Relaxed structures from a DFT study of interstitial H near the interface of pseudomorphic Si0.75Ge0.25 on Si(001)

They can include metastable forms and reference structures, such as a clean host or a free molecule. Learned potentials proposed many of the starting structures, and made any amorphous part.

A periodic cell (Ge30HSi210, charge +1), relaxed in HSE06:
241
Lattice="12.174 0 0 0 12.174 0 0 0 32.9198" pbc="T T T"
Si 7.915 0.592 0.695
Si 11.566 1.848 0.7
Si 3.04 3.025 0.718
Si 6.682 4.282 0.696
Ge 10.347 5.468 0.724
Si 1.832 6.678 0.715
Si 5.471 7.922 0.713
Ge 9.122 9.13 0.721
Ge 0.631 10.302 0.698
Si 4.272 11.56 0.721
Ge 0.015 0.02 2.095
Si 3.662 1.21 2.086
Ge 7.312 2.439 2.089
Si 10.973 3.626 2.113
Si 2.408 4.844 2.065
Si 6.108 6.105 2.059
Si 9.753 7.305 2.127
Si 1.233 8.472 2.114
Si 4.858 9.734 2.092
Si 8.471 10.974 2.095
Ge 4.25 5.494 3.442
Si 7.912 6.707 3.44
Si 1.867 0.607 3.472
Si 5.47 1.793 3.466
Si 9.166 3.026 3.483
Si 0.606 4.272 3.465
Si 11.583 7.89 3.481
Si 3.041 9.133 3.47
Si 6.669 10.35 3.466
Ge 10.306 11.566 3.503
Si 6.09 0 4.843
Si 3.611 7.317 4.844
Si 7.296 8.513 4.792
Si 10.976 9.705 4.832
Si 2.469 10.972 4.827
Si 9.721 1.243 4.9
Ge 1.211 2.432 4.874
Ge 4.87 3.623 4.881
Ge 8.535 4.877 4.857
Si 0.006 6.074 4.86
Si 7.887 0.641 6.226
Si 1.823 6.681 6.226
Ge 5.48 7.882 6.207
Ge 9.136 9.077 6.204
Ge 0.621 10.368 6.225
Si 4.262 11.617 6.202
Si 11.534 1.825 6.276
Si 3.031 3.048 6.289
Si 6.709 4.251 6.266
Si 10.385 5.463 6.255
Si 0.001 0.029 7.646
Si 3.657 1.225 7.622
Si 7.304 2.439 7.622
Si 10.958 3.65 7.641
Si 2.429 4.878 7.625
Si 6.08 6.05 7.626
Si 9.722 7.245 7.62
Si 1.209 8.497 7.583
Ge 4.883 9.787 7.6
Ge 8.542 10.976 7.614
Si 1.834 0.632 8.99
Si 5.477 1.857 8.98
Si 9.126 3.031 8.997
Si 0.613 4.268 9.001
Si 4.261 5.444 8.988
Si 7.903 6.647 8.973
Ge 11.554 7.917 9.002
Ge 3.005 9.145 9
Si 6.712 10.357 9.001
Si 10.377 11.577 9.025
Ge 6.118 0.03 10.376
Si 9.731 1.214 10.366
Si 1.254 2.456 10.356
Si 4.866 3.647 10.38
Si 8.484 4.844 10.351
Si 0.026 6.078 10.383
Ge 3.659 7.269 10.406
Ge 7.316 8.504 10.374
Si 10.953 9.764 10.411
Si 2.375 10.989 10.372
Ge 11.591 1.799 11.742
Si 6.686 4.26 11.749
Ge 10.317 5.513 11.73
Si 7.952 0.632 11.786
Si 3.043 3.06 11.754
Si 1.808 6.676 11.79
Si 5.5 7.875 11.791
Si 9.136 9.165 11.776
Si 0.607 10.345 11.767
Ge 4.22 11.582 11.759
Si 3.607 1.246 13.14
Si 7.321 2.459 13.121
Si 2.448 4.869 13.144
Si 9.694 7.342 13.137
Si 1.239 8.528 13.119
Si 8.528 10.975 13.149
Ge 10.954 3.663 13.17
Si 6.096 6.066 13.152
Ge 4.88 9.715 13.179
Si 0.009 12.136 13.159
Si 1.827 0.577 14.511
Ge 5.471 1.838 14.516
Si 9.089 3.082 14.531
Si 0.647 4.263 14.514
Si 4.263 5.486 14.517
Si 7.903 6.707 14.522
Ge 11.553 7.952 14.503
Si 3.018 9.109 14.546
Si 6.731 10.363 14.546
Si 10.351 11.56 14.511
Ge 9.713 1.228 15.9
Ge 1.23 2.424 15.908
Si 4.874 3.693 15.909
Si 8.51 4.896 15.903
Ge 0.017 6.077 15.921
Si 3.659 7.3 15.898
Si 7.312 8.527 15.897
Si 10.941 9.777 15.916
Si 2.431 10.947 15.893
Si 6.077 12.158 15.91
Si 7.867 0.608 17.287
Si 11.552 1.841 17.3
Si 3.078 3.071 17.282
Si 6.695 4.283 17.271
Si 10.324 5.471 17.286
Si 1.865 6.706 17.296
Si 5.482 7.923 17.257
Si 9.127 9.135 17.27
Si 0.604 10.366 17.262
Si 4.249 11.559 17.263
Si 12.169 0.009 18.633
Si 3.673 1.233 18.616
Si 7.293 2.449 18.635
Si 6.087 6.104 18.634
Si 9.736 7.309 18.636
Si 1.221 8.539 18.624
Si 4.867 9.74 18.631
Si 8.492 10.957 18.625
Si 10.945 3.66 18.654
Si 2.446 4.879 18.653
Si 1.831 0.655 19.961
Si 5.479 1.832 20.004
Si 9.116 3.05 20.002
Si 0.607 4.276 19.998
Si 4.27 5.485 20.007
Si 7.912 6.705 20
Si 11.576 7.914 19.984
Si 3.039 9.13 19.991
Si 6.686 10.346 20.005
Si 10.316 11.594 19.966
Si 10.888 9.745 21.302
Si 2.487 11.008 21.302
Si 6.088 0.002 21.363
Si 9.723 1.226 21.361
Si 1.218 2.452 21.36
Si 4.874 3.656 21.367
Si 8.512 4.876 21.361
Si 12.161 6.093 21.365
Si 3.666 7.314 21.366
Si 7.302 8.523 21.366
Si 0.504 10.662 22.491
Si 7.908 0.61 22.729
Si 11.547 1.871 22.709
Si 3.053 3.025 22.721
Si 6.697 4.258 22.731
Si 10.338 5.483 22.722
Si 1.855 6.616 22.703
Si 5.488 7.904 22.733
Si 9.12 9.139 22.739
Si 4.269 11.569 22.737
H 0.917 9.435 23.405
Si 12.145 0.081 24.116
Si 3.661 1.215 24.093
Si 7.305 2.433 24.091
Si 10.946 3.672 24.095
Si 2.451 4.824 24.107
Si 6.091 6.079 24.095
Si 9.732 7.3 24.083
Si 4.88 9.73 24.082
Si 8.512 10.963 24.093
Si 1.322 8.21 24.326
Si 1.839 0.608 25.453
Si 5.484 1.82 25.455
Si 9.129 3.036 25.455
Si 0.607 4.246 25.457
Si 4.273 5.463 25.459
Si 7.915 6.688 25.457
Si 11.515 7.866 25.517
Si 3.112 9.123 25.515
Si 6.694 10.343 25.459
Si 10.335 11.559 25.457
Si 9.739 1.214 26.823
Si 1.218 2.425 26.824
Si 4.875 3.639 26.82
Si 8.52 4.858 26.818
Si 3.679 7.27 26.849
Si 7.31 8.515 26.815
Si 10.963 9.744 26.829
Si 2.428 10.958 26.827
Si 6.086 12.169 26.817
Si 12.172 6.044 26.856
Si 7.91 0.601 28.178
Si 11.567 1.819 28.184
Si 3.048 3.037 28.179
Si 6.696 4.249 28.182
Si 10.334 5.451 28.198
Si 1.832 6.686 28.191
Si 5.501 7.898 28.192
Si 9.131 9.127 28.18
Si 0.613 10.341 28.189
Si 4.263 11.562 28.181
Si 3.653 1.215 29.544
Si 7.302 2.423 29.543
Si 2.441 4.86 29.544
Si 6.09 6.069 29.548
Si 9.736 7.294 29.536
Si 1.225 8.516 29.545
Si 4.874 9.729 29.532
Si 8.523 10.954 29.541
Si 0.006 12.17 29.543
Si 10.956 3.635 29.559
Si 1.831 0.603 30.904
Si 5.476 1.82 30.91
Si 9.123 3.026 30.907
Si 0.618 4.255 30.904
Si 4.26 5.472 30.91
Si 7.909 6.689 30.898
Si 11.565 7.9 30.888
Si 3.058 9.119 30.899
Si 6.693 10.344 30.896
Si 10.352 11.566 30.896
Si 8.5 4.858 32.248
Si 7.276 8.509 32.249
Si 10.955 9.728 32.228
Si 2.477 10.954 32.248
Si 9.744 1.208 32.271
Si 1.223 2.43 32.265
Si 4.859 3.645 32.273
Si 0.022 6.09 32.254
Si 3.652 7.297 32.275
Si 6.088 12.165 32.266

A periodic cell (Ge30HSi210, net moment 1 μB), relaxed in HSE06:
241
Lattice="12.174 0 0 0 12.174 0 0 0 32.9198" pbc="T T T"
Si 7.911 0.609 0.693
Si 11.56 1.866 0.698
Si 3.035 3.043 0.717
Si 6.679 4.301 0.698
Ge 10.341 5.484 0.719
Si 1.827 6.693 0.712
Si 5.467 7.936 0.712
Ge 9.118 9.144 0.719
Ge 0.627 10.317 0.694
Si 4.263 11.577 0.725
Ge 0.01 0.035 2.091
Si 3.655 1.226 2.087
Ge 7.307 2.454 2.088
Si 10.967 3.642 2.111
Si 2.403 4.86 2.065
Si 6.106 6.122 2.061
Si 9.75 7.318 2.125
Si 1.229 8.486 2.112
Si 4.854 9.748 2.092
Si 8.467 10.988 2.092
Ge 4.248 5.503 3.442
Si 7.911 6.718 3.441
Si 1.862 0.618 3.473
Si 5.467 1.802 3.466
Si 9.163 3.035 3.482
Si 0.602 4.282 3.464
Si 11.582 7.899 3.48
Si 3.039 9.142 3.469
Si 6.668 10.359 3.465
Ge 10.304 11.575 3.502
Si 6.088 0.008 4.842
Si 3.609 7.325 4.844
Si 7.295 8.523 4.792
Si 10.974 9.713 4.831
Si 2.467 10.98 4.826
Si 9.719 1.25 4.9
Ge 1.207 2.441 4.875
Ge 4.868 3.631 4.881
Ge 8.533 4.885 4.858
Si 0.004 6.082 4.86
Si 7.886 0.644 6.226
Si 1.823 6.684 6.228
Ge 5.48 7.885 6.207
Ge 9.136 9.08 6.205
Ge 0.621 10.371 6.225
Si 4.262 11.619 6.202
Si 11.533 1.828 6.277
Si 3.03 3.051 6.29
Si 6.708 4.254 6.267
Si 10.385 5.466 6.256
Si 0.001 0.03 7.646
Si 3.658 1.226 7.622
Si 7.305 2.441 7.623
Si 10.959 3.652 7.644
Si 2.429 4.879 7.627
Si 6.08 6.051 7.628
Si 9.723 7.247 7.621
Si 1.209 8.498 7.584
Ge 4.883 9.788 7.6
Ge 8.542 10.977 7.615
Si 1.837 0.628 8.99
Si 5.479 1.853 8.981
Si 9.127 3.028 8.998
Si 0.616 4.264 9.004
Si 4.263 5.441 8.991
Si 7.905 6.643 8.975
Ge 11.557 7.913 9.004
Ge 3.007 9.141 9.002
Si 6.714 10.353 9.002
Si 10.38 11.573 9.026
Ge 6.121 0.025 10.377
Si 9.735 1.209 10.367
Si 1.26 2.45 10.358
Si 4.869 3.642 10.383
Si 8.487 4.839 10.354
Si 0.029 6.072 10.386
Ge 3.661 7.264 10.41
Ge 7.317 8.498 10.376
Si 10.955 9.759 10.412
Si 2.378 10.984 10.373
Ge 11.598 1.787 11.742
Ge 10.322 5.502 11.734
Si 7.957 0.623 11.787
Si 3.049 3.049 11.759
Si 6.69 4.25 11.752
Si 1.812 6.665 11.795
Si 5.503 7.866 11.796
Si 9.139 9.153 11.776
Si 0.611 10.334 11.768
Ge 4.224 11.572 11.761
Si 3.614 1.234 13.146
Si 7.327 2.447 13.123
Si 9.699 7.332 13.139
Si 1.244 8.517 13.124
Si 8.531 10.961 13.148
Ge 10.964 3.649 13.171
Si 2.453 4.857 13.15
Si 6.1 6.054 13.158
Ge 4.883 9.705 13.184
Si 0.015 12.123 13.161
Si 1.833 0.56 14.514
Ge 5.482 1.819 14.523
Si 9.102 3.061 14.529
Si 0.654 4.246 14.521
Si 4.27 5.468 14.526
Si 7.91 6.694 14.525
Ge 11.558 7.936 14.508
Si 10.356 11.538 14.509
Si 3.023 9.095 14.553
Si 6.738 10.35 14.551
Ge 9.716 1.2 15.896
Ge 1.235 2.402 15.913
Si 4.88 3.67 15.917
Si 8.527 4.877 15.894
Ge 0.025 6.061 15.926
Si 3.665 7.284 15.904
Si 7.319 8.515 15.902
Si 10.949 9.761 15.922
Si 2.435 10.931 15.9
Si 6.088 12.142 15.924
Si 7.884 0.582 17.303
Si 11.555 1.799 17.295
Si 3.083 3.039 17.292
Si 6.719 4.255 17.258
Si 10.331 5.454 17.29
Si 1.872 6.688 17.301
Si 5.491 7.908 17.261
Si 9.135 9.12 17.277
Si 0.61 10.346 17.273
Si 4.255 11.544 17.27
Si 3.665 1.201 18.642
Si 7.304 2.43 18.639
Si 10.941 3.619 18.631
Si 2.453 4.853 18.65
Si 6.12 6.076 18.611
Si 9.747 7.296 18.642
Si 1.229 8.519 18.635
Si 4.872 9.726 18.637
Si 8.518 10.936 18.652
Si 0.002 12.156 18.652
Si 1.831 0.598 20.003
Si 5.487 1.814 20.006
Si 9.125 3.032 20.008
Si 0.603 4.219 19.968
Si 4.307 5.449 19.97
Si 7.92 6.693 20.003
Si 11.579 7.912 19.998
Si 3.044 9.126 20.002
Si 6.692 10.333 20.008
Si 10.347 11.554 20.01
Si 12.142 6.032 21.301
Si 3.721 7.279 21.3
Si 9.737 1.211 21.37
Si 1.219 2.423 21.363
Si 4.881 3.639 21.365
Si 8.525 4.867 21.365
Si 7.302 8.514 21.372
Si 10.953 9.729 21.371
Si 2.446 10.95 21.37
Si 6.095 12.163 21.367
Si 1.944 6.358 22.473
Si 7.913 0.606 22.733
Si 11.553 1.859 22.726
Si 3.06 2.996 22.719
Si 6.703 4.254 22.728
Si 10.346 5.491 22.731
Si 5.481 7.9 22.738
Si 9.123 9.14 22.733
Si 0.58 10.437 22.718
Si 4.272 11.55 22.729
H 1.524 7.613 23.413
Si 12.156 0.054 24.101
Si 3.663 1.19 24.092
Si 7.306 2.433 24.091
Si 10.947 3.674 24.092
Si 2.463 4.787 24.1
Si 6.093 6.079 24.091
Si 9.734 7.319 24.087
Si 4.871 9.732 24.088
Si 8.517 10.964 24.1
Si 1.098 8.871 24.351
Si 0.601 4.277 25.45
Si 4.263 5.488 25.448
Si 1.824 0.628 25.455
Si 5.478 1.831 25.451
Si 9.126 3.054 25.454
Si 7.913 6.704 25.454
Si 11.496 7.946 25.522
Si 3.077 9.196 25.519
Si 6.689 10.354 25.457
Si 10.34 11.583 25.461
Si 6.082 0.01 26.819
Si 9.733 1.234 26.822
Si 1.217 2.456 26.815
Si 4.867 3.66 26.81
Si 8.517 4.877 26.814
Si 0 6.101 26.82
Si 3.642 7.311 26.812
Si 7.299 8.531 26.816
Si 10.921 9.777 26.858
Si 2.441 11.009 26.854
Si 7.903 0.623 28.179
Si 11.565 1.843 28.177
Si 3.044 3.063 28.176
Si 6.688 4.271 28.175
Si 10.341 5.487 28.175
Si 1.822 6.714 28.179
Si 5.471 7.922 28.169
Si 9.099 9.157 28.205
Si 0.605 10.368 28.184
Si 4.266 11.604 28.206
Si 0 0.019 29.541
Si 7.293 2.447 29.54
Si 10.953 3.667 29.544
Si 2.434 4.888 29.535
Si 6.073 6.097 29.532
Si 9.727 7.314 29.532
Si 1.216 8.541 29.54
Si 4.867 9.75 29.53
Si 3.653 1.253 29.557
Si 8.5 10.983 29.557
Si 1.825 0.626 30.904
Si 5.474 1.851 30.919
Si 9.121 3.052 30.896
Si 0.613 4.277 30.896
Si 4.253 5.494 30.905
Si 7.897 6.707 30.888
Si 11.558 7.92 30.883
Si 3.05 9.139 30.896
Si 6.676 10.366 30.906
Si 10.345 11.588 30.895
Si 8.49 4.878 32.242
Si 0.016 6.109 32.249
Si 7.27 8.526 32.248
Si 10.949 9.747 32.224
Si 2.471 10.974 32.245
Si 6.076 0.013 32.272
Si 9.738 1.232 32.266
Si 1.216 2.452 32.262
Si 4.854 3.673 32.277
Si 3.647 7.317 32.272

A periodic cell (Ge30HSi210, charge -1), relaxed in HSE06:
241
Lattice="12.174 0 0 0 12.174 0 0 0 32.9198" pbc="T T T"
Si 7.911 0.596 0.684
Si 11.561 1.853 0.688
Si 3.033 3.03 0.708
Si 6.676 4.287 0.686
Ge 10.342 5.473 0.713
Si 1.827 6.683 0.705
Si 5.467 7.927 0.703
Ge 9.118 9.134 0.709
Ge 0.628 10.306 0.684
Si 4.267 11.564 0.71
Ge 0.011 0.024 2.084
Si 3.658 1.214 2.077
Ge 7.308 2.443 2.08
Si 10.968 3.63 2.104
Si 2.403 4.849 2.057
Si 6.104 6.11 2.051
Si 9.75 7.309 2.118
Si 1.229 8.477 2.105
Si 4.854 9.739 2.085
Si 8.468 10.978 2.086
Ge 4.247 5.496 3.435
Si 7.909 6.71 3.434
Si 1.864 0.61 3.465
Si 5.467 1.795 3.459
Si 9.163 3.028 3.476
Si 0.601 4.275 3.459
Si 11.58 7.893 3.475
Si 3.038 9.136 3.464
Si 6.667 10.353 3.46
Ge 10.304 11.568 3.496
Si 6.087 0.003 4.839
Si 3.608 7.319 4.84
Si 7.293 8.516 4.787
Si 10.973 9.708 4.827
Si 2.467 10.975 4.823
Si 9.719 1.245 4.896
Ge 1.209 2.434 4.87
Ge 4.868 3.625 4.877
Ge 8.532 4.879 4.853
Si 0.004 6.077 4.856
Si 7.885 0.642 6.224
Si 1.821 6.682 6.225
Ge 5.478 7.883 6.205
Ge 9.134 9.078 6.202
Ge 0.62 10.369 6.223
Si 4.261 11.618 6.201
Si 11.533 1.826 6.274
Si 3.029 3.049 6.288
Si 6.707 4.252 6.265
Si 10.384 5.464 6.253
Si 0 0.03 7.646
Si 3.657 1.225 7.622
Si 7.304 2.44 7.623
Si 10.958 3.651 7.642
Si 2.428 4.878 7.626
Si 6.079 6.051 7.627
Si 9.721 7.246 7.621
Si 1.208 8.498 7.583
Ge 4.882 9.787 7.601
Ge 8.541 10.977 7.614
Si 1.835 0.631 8.993
Si 5.477 1.855 8.983
Si 9.126 3.03 8.999
Si 0.614 4.266 9.004
Si 4.261 5.443 8.991
Si 7.903 6.646 8.976
Ge 11.555 7.915 9.006
Ge 3.005 9.144 9.004
Si 6.712 10.357 9.004
Si 10.378 11.576 9.027
Ge 6.119 0.029 10.382
Si 9.733 1.212 10.371
Si 1.255 2.454 10.362
Si 4.867 3.645 10.385
Si 8.485 4.843 10.357
Si 0.028 6.075 10.388
Ge 3.66 7.267 10.413
Ge 7.317 8.503 10.379
Si 10.954 9.764 10.416
Si 2.376 10.988 10.378
Ge 11.592 1.795 11.75
Ge 10.32 5.508 11.738
Si 7.955 0.63 11.792
Si 3.046 3.055 11.763
Si 6.687 4.257 11.756
Si 1.809 6.672 11.798
Si 5.502 7.873 11.8
Si 9.139 9.162 11.783
Si 0.609 10.342 11.774
Ge 4.222 11.579 11.769
Si 7.323 2.456 13.13
Si 9.7 7.339 13.143
Si 1.241 8.524 13.129
Si 3.611 1.243 13.154
Ge 10.956 3.658 13.182
Si 2.449 4.864 13.154
Si 6.099 6.064 13.162
Ge 4.883 9.712 13.192
Si 8.532 10.972 13.158
Si 0.013 12.132 13.169
Si 1.83 0.571 14.525
Ge 5.479 1.831 14.532
Si 9.09 3.076 14.544
Si 0.65 4.255 14.527
Si 4.266 5.482 14.528
Si 7.911 6.704 14.53
Ge 11.556 7.947 14.517
Si 10.354 11.555 14.523
Si 3.02 9.105 14.56
Si 6.737 10.359 14.558
Ge 9.714 1.221 15.913
Ge 1.232 2.416 15.927
Si 4.877 3.689 15.922
Si 8.516 4.894 15.915
Ge 0.02 6.069 15.933
Si 3.661 7.294 15.914
Si 7.325 8.524 15.908
Si 10.948 9.773 15.932
Si 2.433 10.941 15.909
Si 6.089 12.152 15.932
Si 7.884 0.59 17.316
Si 11.552 1.825 17.318
Si 3.084 3.06 17.3
Si 6.7 4.279 17.282
Si 10.327 5.472 17.305
Si 1.863 6.702 17.312
Si 5.494 7.918 17.263
Si 9.135 9.132 17.29
Si 0.609 10.358 17.285
Si 4.256 11.553 17.277
Si 3.668 1.221 18.639
Si 7.297 2.443 18.644
Si 6.092 6.1 18.647
Si 1.213 8.525 18.648
Si 4.883 9.731 18.637
Si 10.947 3.652 18.662
Si 2.446 4.87 18.666
Si 9.755 7.314 18.661
Si 8.533 10.949 18.67
Si 12.161 12.17 18.659
Si 1.83 0.62 19.981
Si 5.486 1.821 20.015
Si 9.121 3.039 20.013
Si 0.607 4.261 20.013
Si 4.271 5.486 20.018
Si 7.918 6.708 20.01
Si 11.565 7.952 20.036
Si 3.051 9.128 19.984
Si 6.7 10.345 20.015
Si 10.364 11.527 20.043
Si 2.475 10.973 21.307
Si 9.74 1.209 21.36
Si 1.218 2.431 21.369
Si 4.872 3.651 21.37
Si 8.519 4.873 21.368
Si 12.169 6.094 21.358
Si 3.65 7.312 21.373
Si 7.318 8.527 21.382
Si 6.094 12.172 21.38
Si 11.085 9.779 21.465
Si 7.923 0.605 22.726
Si 11.548 1.845 22.722
Si 3.048 3.036 22.73
Si 6.696 4.258 22.732
Si 10.345 5.492 22.727
Si 1.82 6.672 22.724
Si 5.484 7.914 22.73
Si 9.169 9.149 22.707
Si 4.252 11.559 22.722
Si 0.874 10.438 22.925
H 2.2 10.88 23.916
Si 12.127 0.052 24.114
Si 3.641 1.205 24.081
Si 7.303 2.428 24.087
Si 10.951 3.667 24.086
Si 2.434 4.858 24.087
Si 6.078 6.083 24.089
Si 9.723 7.316 24.082
Si 1.209 8.455 24.115
Si 4.853 9.734 24.081
Si 8.513 10.947 24.084
Si 1.813 0.603 25.436
Si 5.467 1.822 25.438
Si 9.127 3.041 25.447
Si 7.906 6.693 25.445
Si 3.027 9.13 25.434
Si 6.683 10.338 25.437
Si 0.606 4.259 25.452
Si 4.254 5.477 25.451
Si 11.544 7.892 25.454
Si 10.319 11.574 25.455
Si 9.727 1.22 26.821
Si 1.223 2.433 26.809
Si 4.864 3.647 26.803
Si 8.515 4.866 26.807
Si 12.166 6.08 26.818
Si 3.653 7.312 26.804
Si 7.3 8.52 26.805
Si 10.955 9.74 26.801
Si 2.423 10.955 26.794
Si 6.075 12.167 26.8
Si 7.895 0.609 28.169
Si 11.566 1.831 28.168
Si 3.04 3.051 28.171
Si 6.687 4.255 28.166
Si 10.34 5.466 28.173
Si 1.829 6.697 28.163
Si 5.478 7.902 28.165
Si 9.128 9.131 28.162
Si 0.609 10.348 28.164
Si 4.245 11.562 28.161
Si 0 0 29.522
Si 3.648 1.22 29.526
Si 7.289 2.43 29.533
Si 10.95 3.646 29.54
Si 2.435 4.876 29.529
Si 6.079 6.081 29.528
Si 9.73 7.299 29.52
Si 1.217 8.522 29.522
Si 4.869 9.734 29.514
Si 8.515 10.957 29.525
Si 1.824 0.608 30.887
Si 5.466 1.826 30.9
Si 9.117 3.035 30.892
Si 0.613 4.263 30.888
Si 4.254 5.481 30.898
Si 7.901 6.693 30.881
Si 11.561 7.905 30.871
Si 3.051 9.124 30.882
Si 6.686 10.348 30.881
Si 10.347 11.572 30.879
Si 1.217 2.435 32.25
Si 8.492 4.864 32.236
Si 0.017 6.096 32.241
Si 7.271 8.514 32.236
Si 10.95 9.733 32.212
Si 2.473 10.959 32.233
Si 9.738 1.214 32.257
Si 4.851 3.653 32.262
Si 3.648 7.306 32.264
Si 6.083 12.169 32.253
